Relaxed structures from a DFT study of interstitial H in a stack of monoclinic HfO2(010) between Mo(110) electrodes with 5.6 more O per nm²

They can include metastable forms and reference structures, such as a clean host or a free molecule. Learned potentials proposed many of the starting structures, and made any amorphous part.

A periodic cell (Hf56Mo75O124), relaxed in r2SCAN:
255
Lattice="10.59 0 0 -1.6816 10.0883 0 -0.1836 -0.7258 30.254" pbc="T T T"
Mo 4.97 2.492 0.043
Mo 7.849 5.647 0.004
Mo 7.553 0.502 0.097
Mo 7.623 3.093 0.086
Mo -0.212 3.845 0.118
Mo -0.074 6.466 0.063
Mo 8.106 8.357 0.061
Mo 0.178 9.124 0.11
Mo 6.164 1.395 2.145
Mo 3.738 3.447 2.13
Mo 3.979 6.13 2.116
Mo 4.215 8.794 2.106
Mo 6.976 9.505 2.148
Mo 0.756 0.052 2.158
Mo 3.468 0.73 2.158
Mo 8.946 2.102 2.233
Mo 1.009 2.723 2.171
Mo 6.432 4.116 2.239
Mo 9.123 4.785 2.239
Mo 1.282 5.454 2.214
Mo 6.653 6.793 2.209
Mo -1.196 7.427 2.217
Mo 1.514 8.107 2.198
Mo 7.4 0.416 4.37
Mo 10.099 1.075 4.397
Mo 2.233 1.759 4.374
Mo 4.931 2.428 4.36
Mo 7.658 3.109 4.387
Mo -0.214 3.771 4.425
Mo 2.501 4.467 4.385
Mo 5.185 5.12 4.403
Mo 7.917 5.793 4.429
Mo 0.036 6.453 4.43
Mo 2.764 7.147 4.382
Mo 5.469 7.808 4.382
Mo 8.185 8.483 4.437
Mo 0.29 9.143 4.409
Mo 3.009 9.82 4.353
Mo 6.18 1.414 6.498
Mo 6.396 4.102 6.548
Mo 3.485 0.759 6.567
Mo 8.896 2.075 6.598
Mo 1.032 2.761 6.569
Mo 3.709 3.448 6.629
Mo 9.166 4.786 6.621
Mo 1.274 5.465 6.637
Mo 6.678 6.805 6.646
Mo 1.517 8.132 6.601
Mo 4.225 8.813 6.574
Mo 6.955 9.484 6.638
Mo 0.763 0.055 6.655
Mo 3.973 6.145 6.665
Mo -1.206 7.445 6.695
Mo 3.04 9.844 8.61
Mo 5.002 2.416 8.702
Mo 7.609 2.958 8.711
Mo 7.818 5.616 8.714
Mo 0.297 9.181 8.711
Mo 7.279 0.391 8.754
Mo 10.152 1.26 8.76
Mo 2.252 1.722 8.796
Mo -0.192 3.906 8.837
Mo 2.398 4.315 8.825
Mo 5.273 5.092 8.83
Mo 0.12 6.536 8.933
Mo 2.707 7.238 8.876
Mo 5.528 7.87 8.869
Mo 8.015 8.577 8.971
O 3.564 5.465 10.046
O 9.419 5.431 10.177
O -0.84 8.071 10.158
O 9.895 0.048 10.326
O -0.243 2.626 10.52
O 2.394 2.918 10.54
O 4.111 7.909 10.549
O 2.207 0.246 10.573
O 6.525 5.287 10.614
O 6.86 7.894 10.603
O 5.019 2.786 10.696
O 7.766 2.93 10.688
O 1.406 7.109 10.655
O 7.202 0.302 10.835
Hf 8.865 1.382 11.503
Hf 3.657 1.499 11.504
Hf 8.075 6.413 11.524
Hf 2.958 6.458 11.742
Hf 0.305 8.688 11.882
Hf 0.98 3.452 11.976
Hf 6.352 3.631 11.99
Hf 5.513 8.735 12.011
O 2.061 9.731 12.49
O 2.632 4.695 12.631
O 7.987 4.805 12.739
O 8.831 -0.272 12.792
O -1.166 7.373 12.856
O -0.38 2.249 13.049
O 2.273 2.206 13.047
O 4.903 2.3 13.118
O 6.775 7.303 13.118
O 4.138 7.394 13.111
O 7.562 2.307 13.16
O 1.501 7.369 13.164
O 0.078 4.764 13.307
O 1.04 -0.319 13.381
O 5.316 4.829 13.351
O 6.262 -0.269 13.509
Hf 3.693 3.701 14.122
Hf 8.989 3.684 14.114
Hf 8.189 8.713 14.08
Hf 2.87 8.787 14.156
Hf 0.175 6.445 14.531
Hf 0.996 1.368 14.575
Hf 6.287 1.447 14.592
Hf 5.482 6.474 14.584
O 4.518 0.406 15.243
O 3.727 5.425 15.234
O 9.044 5.41 15.227
O 9.897 0.335 15.255
O 2.415 2.8 15.576
O 7.731 2.826 15.636
O -1.022 7.836 15.632
O 1.607 7.869 15.644
O 6.911 7.865 15.614
O -0.217 2.809 15.665
O 5.059 2.852 15.71
O 4.252 7.866 15.701
O 1.092 5.403 16.002
O 6.391 5.403 16.041
O 1.913 0.366 16.074
O 7.204 0.387 16.087
Hf 3.64 1.446 16.742
Hf 8.955 1.421 16.712
Hf 2.821 6.48 16.718
Hf 8.123 6.471 16.704
Hf 1.062 3.684 17.139
Hf 0.238 8.711 17.147
Hf 6.37 3.682 17.166
Hf 5.536 8.732 17.16
O 3.653 -0.307 17.827
O 8.954 -0.308 17.824
O 2.805 4.729 17.804
O 8.107 4.74 17.817
O -0.357 2.296 18.189
O 4.935 2.293 18.214
O -1.193 7.346 18.174
O 4.096 7.341 18.207
O 2.28 2.303 18.267
O 7.588 2.294 18.28
O 1.453 7.33 18.28
O 6.751 7.334 18.271
O 0.163 4.739 18.633
O 1.017 -0.318 18.66
O 6.307 -0.319 18.67
O 5.454 4.741 18.653
Hf 3.714 3.701 19.312
Hf 9.012 3.69 19.302
Hf 2.875 8.732 19.312
Hf 8.177 8.73 19.305
Hf 1.004 1.418 19.741
Hf 6.305 1.425 19.749
Hf 0.169 6.465 19.748
Hf 5.456 6.482 19.743
O 4.563 0.374 20.422
O 9.857 0.379 20.407
O 3.71 5.433 20.405
O 9.009 5.433 20.393
O 2.438 2.812 20.788
O 7.729 2.824 20.779
O 1.592 7.87 20.79
O 6.884 7.877 20.782
O -0.212 2.821 20.856
O 5.08 2.82 20.863
O -1.052 7.861 20.863
O 4.237 7.858 20.891
O 7.212 0.383 21.25
O 1.075 5.419 21.238
O 6.362 5.434 21.234
O 1.912 0.383 21.254
Hf 3.653 1.424 21.901
Hf 8.952 1.439 21.897
Hf 2.808 6.484 21.916
Hf 8.099 6.488 21.89
Hf 1.076 3.666 22.33
Hf 6.363 3.694 22.317
Hf 0.235 8.727 22.338
Hf 5.514 8.734 22.348
O 3.645 -0.297 23.041
O 8.944 -0.291 23.02
O 2.812 4.736 22.994
O 8.105 4.747 22.965
O -0.344 2.281 23.375
O 4.931 2.294 23.37
O 7.584 2.303 23.418
O 1.441 7.339 23.429
O 6.731 7.343 23.434
O -1.205 7.359 23.381
O 4.076 7.354 23.429
O 2.293 2.293 23.477
O 6.268 -0.297 23.823
O 0.168 4.736 23.804
O 5.452 4.735 23.824
O 1.036 -0.305 23.857
Hf 3.706 3.687 24.478
Hf 9.009 3.704 24.451
Hf 2.877 8.771 24.531
Hf 8.192 8.761 24.472
Hf 6.277 1.457 24.906
Hf 0.171 6.447 24.904
Hf 5.462 6.459 24.931
Hf 1.037 1.406 24.987
O 3.737 5.37 25.63
O 9.014 5.434 25.569
O 9.959 0.326 25.691
O 4.615 0.371 25.732
O 7.686 2.882 25.887
O 1.605 7.81 25.918
O 6.936 7.878 25.909
O -0.263 2.82 25.983
O 5.083 2.833 26.009
O 2.383 2.885 25.993
O -1.014 7.861 26.086
O 4.259 7.783 26.18
O 7.302 0.346 26.261
O 1.037 5.416 26.431
O 6.405 5.484 26.414
O 2.095 0.37 26.473
Hf 8.882 1.526 27.034
Hf 3.685 1.676 27.147
Hf 2.791 6.372 27.12
Hf 8.164 6.512 27.119
Hf 0.308 8.659 27.432
Hf 5.687 8.767 27.371
Hf 6.419 3.75 27.511
Hf 0.875 3.622 27.577
O 8.082 4.843 28.228
O 7.391 2.196 28.319
O 8.701 -0.082 28.389
O 1.981 7.806 28.443
O -0.46 2.242 28.49
O 2.166 2.352 28.514
O 4.722 3.07 28.5
O 2.146 4.948 28.535
O 6.805 7.393 28.482
O -0.883 7.209 28.645
O 3.939 0.487 28.835
O 4.215 6.073 28.829
O 1.095 -0.266 28.921
O 4.494 8.799 29.028
Mo 9.921 0.389 30.069
Mo 2.115 1.012 30.202
Mo 2.173 3.67 30.229
Mo 5.013 4.47 30.165
Mo 2.469 6.352 30.165
Mo 5.386 7.08 30.174
Mo 2.658 9.006 30.183
